Relaxed structures from a DFT study of the reaction Zn-O-H* + Hf(NMe2)4 → Zn-O-Hf(NMe2)3* + HNMe2 (next cycle's ligand exchange; following O-H* + ZnMe2 → O-ZnMe* + CH4 and then O-ZnMe* + H2O → O-Zn(OH)* + CH4; the grafted Zn is bonded to one O and one OH of the surface) on α-cristobalite SiO2(101) with 4.9 single silanols per nm²

They can include metastable forms and reference structures, such as a clean host or a free molecule. Learned potentials proposed many of the starting structures, and made any amorphous part.

A slab (C6H33HfN3O65Si32Zn), relaxed in r2SCAN+rVV10 with the first 40 atoms held:
141
Lattice="12.8567 0 0 -2.0524 12.6918 0 0 0 27.5" pbc="T T F"
H 7.08 2.814 6
H 3.353 5.987 6
H -0.375 9.16 6
H 8.755 12.333 6
H 1.73 0.184 6.474
H 10.859 3.357 6.474
H 7.132 6.53 6.474
H 3.405 9.703 6.474
O 5.86 1.102 7.332
O 2.133 4.275 7.332
O 11.262 7.448 7.332
O 7.535 10.621 7.332
Si 6.589 2.542 7.355
Si 2.862 5.715 7.355
Si -0.866 8.888 7.355
Si 8.264 12.061 7.355
Si 2.254 0.294 7.843
O 9.266 0.518 7.774
Si 11.383 3.467 7.843
O 5.539 3.691 7.774
Si 7.656 6.64 7.843
O 1.812 6.864 7.774
Si 3.929 9.813 7.843
O 10.942 10.037 7.774
O 0 2.816 7.898
O 9.129 5.989 7.898
O 5.402 9.162 7.898
O 1.675 12.335 7.898
Si 5.232 0.017 8.345
O 2.383 1.84 8.29
Si 1.505 3.19 8.345
O 11.512 5.013 8.29
Si 10.634 6.363 8.345
O 7.785 8.186 8.29
Si 6.907 9.536 8.345
O 4.058 11.358 8.29
O 7.806 2.577 8.414
O 4.078 5.75 8.414
O 0.351 8.923 8.414
O 9.48 12.096 8.414
Si 9.109 1.72 8.852
O 10.407 2.678 8.865
Si 5.379 4.894 8.855
O 6.681 5.85 8.862
Si 1.65 8.064 8.852
O 2.953 9.019 8.862
Si 10.778 11.236 8.854
O -0.777 12.193 8.863
O 5.209 0.643 9.837
O 1.52 3.838 9.818
O 10.65 7.008 9.823
O 6.953 10.187 9.817
O 1.46 7.467 10.34
O 10.562 10.654 10.344
O 8.942 1.151 10.36
O 5.205 4.345 10.365
O 9.186 5.358 11.246
O 5.442 8.544 11.2
Si 6.254 9.943 11.238
Si 4.533 0.448 11.294
O 0.072 2.182 11.253
Si 0.848 3.606 11.261
Si 9.975 6.773 11.262
O 1.682 11.742 11.335
O 5.242 11.165 11.543
O 3.586 1.702 11.649
O -0.184 4.813 11.575
O 8.953 7.98 11.592
Si 9.414 1.376 11.894
Si 5.656 4.58 11.905
Si 1.919 7.721 11.874
Si 11.061 10.856 11.875
O 3.393 7.11 12.143
O -0.346 10.21 12.094
O 10.879 0.782 12.191
O 7.123 3.964 12.183
O 2.044 9.285 12.206
O -1.672 12.426 12.233
O 9.49 2.94 12.277
O 5.79 6.154 12.266
O 5.747 0.454 12.386
Si 12.444 1.127 12.392
O 1.996 3.658 12.39
Si 8.674 4.327 12.394
O 11.127 6.793 12.397
Si 4.931 7.516 12.354
O 7.386 9.957 12.393
Si 1.182 10.647 12.452
Si -0.398 5.932 12.729
Si 8.721 9.102 12.739
Si 5.023 12.294 12.671
O 8.349 0.573 12.826
Si 3.325 2.823 12.806
O 0.869 6.93 12.825
O 9.982 10.103 12.832
O 4.592 3.838 12.857
O 5.167 8.261 13.799
O -0.135 1.782 13.858
O 8.933 5.009 13.855
O 1.364 11.184 13.926
O -0.744 5.199 14.146
H 6.077 8.205 14.127
H 4.942 10.554 14.102
O 4.709 11.497 14.096
H 0.789 1.765 14.155
O 2.973 2.183 14.235
H 9.854 4.989 14.153
O 8.361 8.372 14.155
H -0.32 4.35 14.316
H 8.72 7.489 14.293
H 3.712 1.741 14.761
Zn 2.737 11.826 14.944
H 8.003 1.825 15.303
O 4.87 1.009 15.513
H 9.297 0.714 15.775
C 8.58 1.457 16.152
H 4.175 9.3 16.351
H 9.158 2.297 16.56
H 5.299 10.661 16.553
N 3.274 11.167 16.846
H 1.748 9.688 16.936
C 4.38 10.209 16.931
Hf 5.705 0.588 17.159
N 7.699 0.887 17.153
H 1.235 11.314 17.393
C 2.062 10.602 17.454
H 2.899 1.264 17.669
H 4.555 9.904 17.971
H 7.106 12.325 18.038
C 8.415 0.395 18.313
H 2.224 10.36 18.511
C 3.256 1.497 18.676
N 4.684 1.249 18.791
H 8.94 1.197 18.851
H 3.012 2.55 18.874
H 5.673 12.614 19.027
H 2.682 0.885 19.387
C 5.18 1.618 20.099
H 6.258 1.453 20.169
H 4.994 2.679 20.317
H 4.697 1.033 20.895

A slab (C6H33HfN3O65Si32Zn), relaxed in r2SCAN+rVV10 with the first 40 atoms held:
141
Lattice="12.8567 0 0 -2.0524 12.6918 0 0 0 27.5" pbc="T T F"
H 7.08 2.814 6
H 3.353 5.987 6
H -0.375 9.16 6
H 8.755 12.333 6
H 1.73 0.184 6.474
H 10.859 3.357 6.474
H 7.132 6.53 6.474
H 3.405 9.703 6.474
O 5.86 1.102 7.332
O 2.133 4.275 7.332
O 11.262 7.448 7.332
O 7.535 10.621 7.332
Si 6.589 2.542 7.355
Si 2.862 5.715 7.355
Si -0.866 8.888 7.355
Si 8.264 12.061 7.355
Si 2.254 0.294 7.843
O 9.266 0.518 7.774
Si 11.383 3.467 7.843
O 5.539 3.691 7.774
Si 7.656 6.64 7.843
O 1.812 6.864 7.774
Si 3.929 9.813 7.843
O 10.942 10.037 7.774
O 0 2.816 7.898
O 9.129 5.989 7.898
O 5.402 9.162 7.898
O 1.675 12.335 7.898
Si 5.232 0.017 8.345
O 2.383 1.84 8.29
Si 1.505 3.19 8.345
O 11.512 5.013 8.29
Si 10.634 6.363 8.345
O 7.785 8.186 8.29
Si 6.907 9.536 8.345
O 4.058 11.358 8.29
O 7.806 2.577 8.414
O 4.078 5.75 8.414
O 0.351 8.923 8.414
O 9.48 12.096 8.414
Si 9.109 1.72 8.853
O 10.407 2.678 8.865
Si 5.379 4.894 8.855
O 6.681 5.85 8.862
Si 1.65 8.064 8.853
O 2.953 9.019 8.862
Si 10.778 11.236 8.854
O -0.777 12.192 8.864
O 5.21 0.644 9.836
O 1.519 3.838 9.818
O 10.652 7.007 9.823
O 6.952 10.186 9.817
O 1.461 7.468 10.341
O 10.559 10.653 10.342
O 8.943 1.151 10.36
O 5.205 4.346 10.366
O 9.187 5.357 11.245
O 5.443 8.542 11.203
Si 6.255 9.941 11.239
Si 4.533 0.448 11.293
O 0.071 2.182 11.253
Si 0.847 3.606 11.261
Si 9.975 6.773 11.262
O 1.682 11.741 11.331
O 5.242 11.163 11.546
O 3.585 1.701 11.649
O -0.184 4.814 11.575
O 8.953 7.98 11.59
Si 9.414 1.375 11.895
Si 5.656 4.579 11.906
Si 1.919 7.722 11.875
Si 11.06 10.855 11.872
O 3.393 7.11 12.145
O -0.346 10.207 12.087
O 10.878 0.782 12.194
O 7.123 3.964 12.184
O 2.045 9.285 12.208
O -1.672 12.425 12.23
O 9.489 2.939 12.278
O 5.789 6.153 12.27
O 5.745 0.452 12.386
Si 12.445 1.126 12.392
O 1.996 3.658 12.388
Si 8.675 4.327 12.393
O 11.127 6.792 12.398
Si 4.932 7.516 12.357
O 7.388 9.955 12.394
Si 1.18 10.647 12.448
Si -0.398 5.932 12.729
Si 8.723 9.101 12.738
Si 5.022 12.293 12.672
O 8.348 0.572 12.827
Si 3.324 2.822 12.806
O 0.869 6.93 12.825
O 9.983 10.103 12.831
O 4.593 3.835 12.857
O 5.167 8.261 13.802
O -0.131 1.779 13.859
O 8.934 5.009 13.855
O 1.356 11.187 13.921
O -0.743 5.2 14.148
H 6.076 8.204 14.131
H 4.938 10.554 14.105
O 4.706 11.497 14.099
H 0.794 1.764 14.152
O 2.97 2.183 14.234
H 9.856 4.989 14.152
O 8.367 8.369 14.153
H -0.316 4.352 14.317
H 8.724 7.484 14.289
H 3.71 1.743 14.761
Zn 2.728 11.833 14.937
H 7.988 1.847 15.311
O 4.87 1.015 15.507
H 9.284 0.727 15.756
C 8.57 1.463 16.15
H 4.07 9.273 16.366
H 5.243 10.594 16.55
H 9.151 2.296 16.57
N 3.236 11.171 16.845
H 1.667 9.737 16.922
C 4.311 10.18 16.937
N 7.694 0.876 17.145
Hf 5.699 0.587 17.154
C 2.002 10.642 17.443
H 1.197 11.378 17.372
H 2.896 1.306 17.67
H 4.48 9.879 17.979
H 7.103 12.302 18.007
C 8.414 0.368 18.296
H 2.147 10.397 18.502
C 3.262 1.537 18.675
H 8.941 1.162 18.843
N 4.687 1.273 18.781
H 3.031 2.593 18.871
H 5.674 12.577 19.006
H 2.685 0.934 19.391
H 6.275 1.468 20.145
C 5.198 1.64 20.084
H 5.022 2.704 20.302
H 4.717 1.061 20.886
